Relaxed surfaces of Cr3TeSe2 (R-3m)

Miller indices refer to the conventional cell with roughly a = 3.9 Å, c = 28.3 Å. A slab's termination, or an adsorbate's site, needn't be the most stable one. Unless it was free, the lattice is the bulk crystal's, which may come from another functional.

A (01-12) slab (12 Cr, 8 Se and 4 Te atoms, net moment 48 μB), relaxed in r2SCAN+rVV10:
24
Lattice="3.8293 0 0 0 9.8549 0 0 0 26.8108" pbc="T T F"
Se 0 2.328 7.32
Cr 1.915 0.628 7.986
Te 0 8.49 8.371
Cr 1.915 3.456 8.708
Cr 1.915 6.6 9.227
Se 0 4.819 9.907
Se 1.915 1.496 10.505
Cr 0 9.574 10.995
Te 1.915 7.694 11.824
Cr 0 2.724 11.865
Cr 0 5.714 12.426
Se 1.915 3.99 13.212
Se 0 0.657 13.599
Cr 1.915 8.788 14.385
Cr 1.915 1.924 14.946
Te 0 6.808 14.987
Cr 1.915 4.929 15.816
Se 0 3.151 16.305
Se 1.915 9.683 16.904
Cr 0 7.902 17.584
Cr 0 1.191 18.103
Te 1.915 6.012 18.44
Cr 0 4.019 18.825
Se 1.915 2.319 19.491

A (01-15) slab (24 Cr, 16 Se and 8 Te atoms, net moment 96 μB), relaxed in r2SCAN+rVV10:
48
Lattice="7.6586 0 0 1.9146 11.0806 0 0 0 25.777" pbc="T T F"
Cr 5.738 1.172 7.827
Te 7.654 6.16 8.336
Se 7.665 9.849 8.291
Se 3.83 9.952 8.32
Te 3.84 6.066 8.48
Cr 2.003 8.138 8.573
Cr 5.661 8.142 8.568
Cr 1.88 4.055 8.699
Cr 5.786 4.05 8.812
Se 3.799 2.302 8.878
Se 7.698 2.255 8.902
Cr 1.995 10.803 9.996
Cr 5.66 10.816 9.983
Cr 7.662 6.556 11.164
Se 1.922 8.411 11.221
Se 5.737 8.416 11.219
Cr 3.825 6.536 11.288
Cr 3.854 2.424 11.479
Cr 7.633 2.41 11.525
Te 1.901 4.509 11.51
Te 5.756 4.541 11.568
Se 1.913 0.535 11.748
Se 5.745 0.496 11.712
Cr 3.832 9.202 12.894
Cr 7.656 9.152 12.883
Se 7.66 6.739 14.029
Se 3.828 6.778 14.065
Te 3.817 2.733 14.209
Te 7.672 2.765 14.267
Cr 5.719 4.85 14.298
Cr 1.94 4.863 14.252
Cr 5.749 0.738 14.489
Cr 1.912 0.718 14.613
Se 1.907 9.943 14.556
Se 5.751 9.938 14.558
Cr 5.828 7.538 15.794
Cr 1.834 7.551 15.781
Se 1.875 5.018 16.875
Se 5.774 4.972 16.899
Cr 3.787 3.223 16.965
Cr 7.693 3.218 17.078
Cr 1.826 10.217 17.204
Cr 5.827 10.212 17.209
Te 5.733 1.208 17.297
Te 1.919 1.113 17.441
Se 7.658 8.403 17.457
Se 3.823 8.505 17.486
Cr 3.835 6.102 17.95

A (10-11) slab (12 Cr, 8 Se and 4 Te atoms, net moment 48 μB), relaxed in r2SCAN+rVV10 with the first 10 atoms held:
24
Lattice="3.8293 0 0 -1.9146 9.6671 0 0 0 28.033" pbc="T T F"
Cr 0 5.023 11.359
Cr 0 1.986 11.709
Se 1.915 6.658 12.284
Te 1.915 0.379 13.006
Se 0 3.768 13.729
Cr 1.915 8.439 14.304
Cr 1.915 5.402 14.654
Cr 1.915 2.366 15.003
Se 0 7.037 15.578
Te 0 0.758 16.301
Se 0 3.217 7.363
Cr 1.915 4.75 8.37
Cr 1.915 1.813 8.499
Se 0 6.241 9.104
Te 0 0.141 9.606
Se 1.915 3.382 10.603
Cr 0 8.105 10.895
Se 1.915 4.179 17.07
Cr 0 8.73 17.516
Cr 0 5.821 17.947
Cr 0 2.846 18.323
Se 1.915 7.362 18.899
Cr 0 0.139 19.537
Te 1.915 1.94 20.163

A (01-18) slab (15 Cr, 10 Se and 5 Te atoms, net moment 60 μB), relaxed in r2SCAN+rVV10:
30
Lattice="3.8293 0 0 0 13.0551 0 0 0 25.2341" pbc="T T F"
Se 0 4.616 7.27
Cr 1.915 6.324 7.473
Te 0 8.561 7.556
Cr 0 2.041 7.94
Cr 1.915 10.584 8.071
Se 0 12.493 8.259
Se 1.915 2.45 9.653
Cr 0 4.393 9.817
Cr 1.915 12.845 10.118
Te 1.915 6.419 10.277
Cr 0 8.456 10.364
Se 1.915 10.26 10.775
Se 0 0.126 12.008
Cr 1.915 1.999 12.233
Te 0 4.07 12.617
Cr 0 10.597 12.617
Cr 1.915 6.14 13.001
Se 0 8.013 13.226
Se 1.915 10.935 14.459
Cr 0 12.739 14.87
Te 1.915 1.72 14.957
Cr 1.915 8.35 15.116
Cr 0 3.747 15.417
Se 1.915 5.689 15.581
Se 0 8.701 16.975
Cr 1.915 10.611 17.163
Cr 0 6.098 17.294
Te 0 12.634 17.679
Cr 1.915 1.815 17.761
Se 0 3.523 17.964
